Relaxed crystal structures

Cu3NiSiS5 (P1), relaxed in r2SCAN:
{"group": "P1", "cell": {"a": 6.297, "b": 6.333, "c": 5.208, "alpha": 65.58, "beta": 66.06, "gamma": 79.72}, "sites": [["Si", "1a", 0, 0, 0], ["Ni", "1a", 0.5909, 0.1923, 0.6037], ["Cu", "1a", 0.4002, 0.799, 0.3956], ["Cu", "1a", 0.2005, 0.3984, 0.2266], ["Cu", "1a", 0.803, 0.5998, 0.8109], ["S", "1a", 0.2856, 0.1049, 0.0454], ["S", "1a", 0.7137, 0.9041, 0.4319], ["S", "1a", 0.104, 0.7109, 0.8636], ["S", "1a", 0.8899, 0.2874, 0.6713], ["S", "1a", 0.5077, 0.4939, 0.2606]]}

Cu4SiPS4 (I-4), relaxed in r2SCAN:
{"group": "I-4", "cell": {"a": 7.993, "c": 5.446}, "sites": [["Si", "2a", 0, 0, 0], ["Cu", "8g", 0.1962, 0.4077, 1.0003], ["S", "8g", 0.1036, 0.1903, 0.2337], ["P", "2d", 0, 0.5, 0.75]]}

Cu4SiAsSe4 (I-4), relaxed in r2SCAN:
{"group": "I-4", "cell": {"a": 8.449, "c": 5.695}, "sites": [["Si", "2a", 0, 0, 0], ["Cu", "8g", 0.1972, 0.4064, -0.0038], ["Se", "8g", 0.1035, 0.1958, 0.2373], ["As", "2d", 0, 0.5, 0.75]]}

Cu4SiAsSe4 (I-4), relaxed in PBEsol:
{"group": "I-4", "cell": {"a": 8.319, "c": 5.743}, "sites": [["Si", "2a", 0, 0, 0], ["Cu", "8g", 0.1975, 0.4106, 1.0028], ["Se", "8g", 0.1097, 0.1959, 0.239], ["As", "2d", 0, 0.5, 0.75]]}

ScTi4Si2N8 (R-3m), relaxed in r2SCAN:
{"group": "R-3m", "cell": {"a": 2.983, "c": 59.094}, "sites": [["Sc", "3a", 0, 0, 0], ["N", "6c", 0, 0, 0.3561], ["Ti", "6c", 0, 0, 0.7101], ["N", "6c", 0, 0, 0.0641], ["Ti", "6c", 0, 0, 0.4182], ["N", "6c", 0, 0, 0.7702], ["Si", "6c", 0, 0, 0.7996], ["N", "6c", 0, 0, 0.1409]]}

AlTi4Si2N8 (R3m), relaxed in r2SCAN:
{"group": "R3m", "cell": {"a": 2.976, "c": 58.554}, "sites": [["N", "3a", 0, 0, 0], ["Ti", "3a", 0, 0, 0.3543], ["N", "3a", 0, 0, 0.7085], ["Ti", "3a", 0, 0, 0.0632], ["N", "3a", 0, 0, 0.4149], ["Al", "3a", 0, 0, 0.4457], ["N", "3a", 0, 0, 0.1251], ["Si", "3a", 0, 0, 0.1552], ["N", "3a", 0, 0, 0.4962], ["Ti", "3a", 0, 0, 0.6456], ["N", "3a", 0, 0, 0.2915], ["Ti", "3a", 0, 0, 0.9372], ["N", "3a", 0, 0, 0.5848], ["Si", "3a", 0, 0, 0.5553], ["N", "3a", 0, 0, 0.2135]]}

AlTi4Si2N8 (R3m), relaxed in PBEsol:
{"group": "R3m", "cell": {"a": 2.968, "c": 58.201}, "sites": [["N", "3a", 0, 0, 0], ["Ti", "3a", 0, 0, 0.3543], ["N", "3a", 0, 0, 0.7084], ["Ti", "3a", 0, 0, 0.0629], ["N", "3a", 0, 0, 0.4148], ["Al", "3a", 0, 0, 0.4458], ["N", "3a", 0, 0, 0.1255], ["Si", "3a", 0, 0, 0.1559], ["N", "3a", 0, 0, 0.4971], ["Ti", "3a", 0, 0, 0.6457], ["N", "3a", 0, 0, 0.2916], ["Ti", "3a", 0, 0, 0.9374], ["N", "3a", 0, 0, 0.5849], ["Si", "3a", 0, 0, 0.5552], ["N", "3a", 0, 0, 0.2131]]}

AlTi4Si2N8 (R-3m), relaxed in r2SCAN:
{"group": "R-3m", "cell": {"a": 2.942, "c": 58.641}, "sites": [["Al", "3a", 0, 0, 0], ["N", "6c", 0, 0, 0.3526], ["Ti", "6c", 0, 0, 0.7086], ["N", "6c", 0, 0, 0.0622], ["Ti", "6c", 0, 0, 0.4167], ["N", "6c", 0, 0, 0.7691], ["Si", "6c", 0, 0, 0.7988], ["N", "6c", 0, 0, 0.1403]]}

AlTi4Si2N8 (P63mc), relaxed in r2SCAN:
{"group": "P6_3mc", "cell": {"a": 2.977, "c": 39.046}, "sites": [["N", "2a", 0, 0, 0], ["Ti", "2b", "1/3", "2/3", 0.0314], ["N", "2b", "2/3", "1/3", 0.0627], ["Ti", "2a", 0, 0, 0.0946], ["N", "2b", "1/3", "2/3", 0.1222], ["Al", "2b", "1/3", "2/3", 0.1684], ["N", "2a", 0, 0, 0.1875], ["Si", "2a", 0, 0, 0.2327], ["N", "2b", "1/3", "2/3", 0.2441], ["Ti", "2b", "2/3", "1/3", 0.9685], ["N", "2b", "1/3", "2/3", 0.9371], ["Ti", "2a", 0, 0, 0.9058], ["N", "2b", "2/3", "1/3", 0.8773], ["Si", "2b", "2/3", "1/3", 0.833], ["N", "2a", 0, 0, 0.82]]}
